Relaxed structures: Pm-3m CoGa(110) on F-43m GaAs(110)

2 cells of CoGa(110) on 1 of GaAs(110), with [1-10] along [1-10]; the film is strained by −0.4% and −0.4% in the plane and +0.4% along its normal. The learned potential PET-MAD placed the film on the substrate, for up to three pairs of terminations. DFT then relaxed up to 6 Å on each side of the interface, with the rest of the substrate held and the rest of the film rigid, and the same atoms of each slab alone.

The interface (12 As, 12 Co and 24 Ga atoms), relaxed in r2SCAN+rVV10:
48
Lattice="3.9949 0 0 0 5.6497 0 0 0 48" pbc="T T F"
As 3.987 1.229 6.736
Ga 1.99 2.421 7.405
Ga 3.994 0.015 8.889
As 1.995 4.246 8.989
As 3.994 1.387 10.955
Ga 1.997 2.811 10.986
Ga 0 0 12.968
As 1.998 4.237 12.968
As 0 1.412 14.966
Ga 1.998 2.825 14.966
Ga 0 0 16.963
As 1.998 4.237 16.963
As 0 1.412 18.961
Ga 1.998 2.825 18.961
Ga 0 0 20.958
As 1.998 4.237 20.958
As 0 1.412 22.956
Ga 1.998 2.825 22.956
Ga 0.016 5.641 24.945
As 2.012 4.235 24.955
As 0.005 1.402 26.942
Ga 1.994 2.796 26.93
Ga 0.19 5.611 28.882
As 2.146 4.089 29.022
Co 1.589 0.038 30.983
Ga 3.655 1.515 30.969
Co 1.699 2.932 31.062
Ga 3.689 4.234 31.201
Ga 1.693 1.441 33.014
Co 3.682 0.054 33.099
Co 3.705 2.827 33.129
Ga 1.698 4.28 33.077
Co 1.692 0.036 35.07
Ga 3.691 1.44 35.105
Co 1.695 2.851 35.076
Ga 3.691 4.271 35.096
Co 3.692 0.031 37.082
Ga 1.694 1.444 37.106
Co 3.692 2.856 37.082
Ga 1.694 4.269 37.106
Co 1.691 0.03 39.068
Ga 3.689 1.444 39.102
Co 1.691 2.855 39.068
Ga 3.689 4.269 39.102
Co 3.686 0.031 40.994
Co 3.686 2.856 40.994
Ga 1.69 1.443 41.289
Ga 1.69 4.268 41.289

The strained slab of Pm-3m CoGa(110) alone (12 Co and 12 Ga atoms), relaxed in r2SCAN+rVV10:
24
Lattice="3.9949 0 0 0 5.6497 0 0 0 24" pbc="T T F"
Ga 3.711 1.438 6.804
Ga 3.713 4.262 6.806
Co 1.712 0.025 7.1
Co 1.716 2.848 7.1
Co 3.714 0.022 9.031
Ga 1.717 1.436 8.994
Co 3.715 2.848 9.031
Ga 1.717 4.261 8.994
Co 1.72 0.024 11.015
Ga 3.716 1.436 10.991
Co 1.719 2.848 11.015
Ga 3.717 4.261 10.991
Co 3.719 0.024 12.988
Ga 1.721 1.437 13.012
Co 3.719 2.848 12.988
Ga 1.721 4.261 13.012
Co 1.718 0.022 14.974
Ga 3.716 1.436 15.008
Co 1.718 2.847 14.974
Ga 3.716 4.261 15.008
Co 3.713 0.024 16.901
Co 3.713 2.848 16.901
Ga 1.717 1.436 17.196
Ga 1.717 4.261 17.196
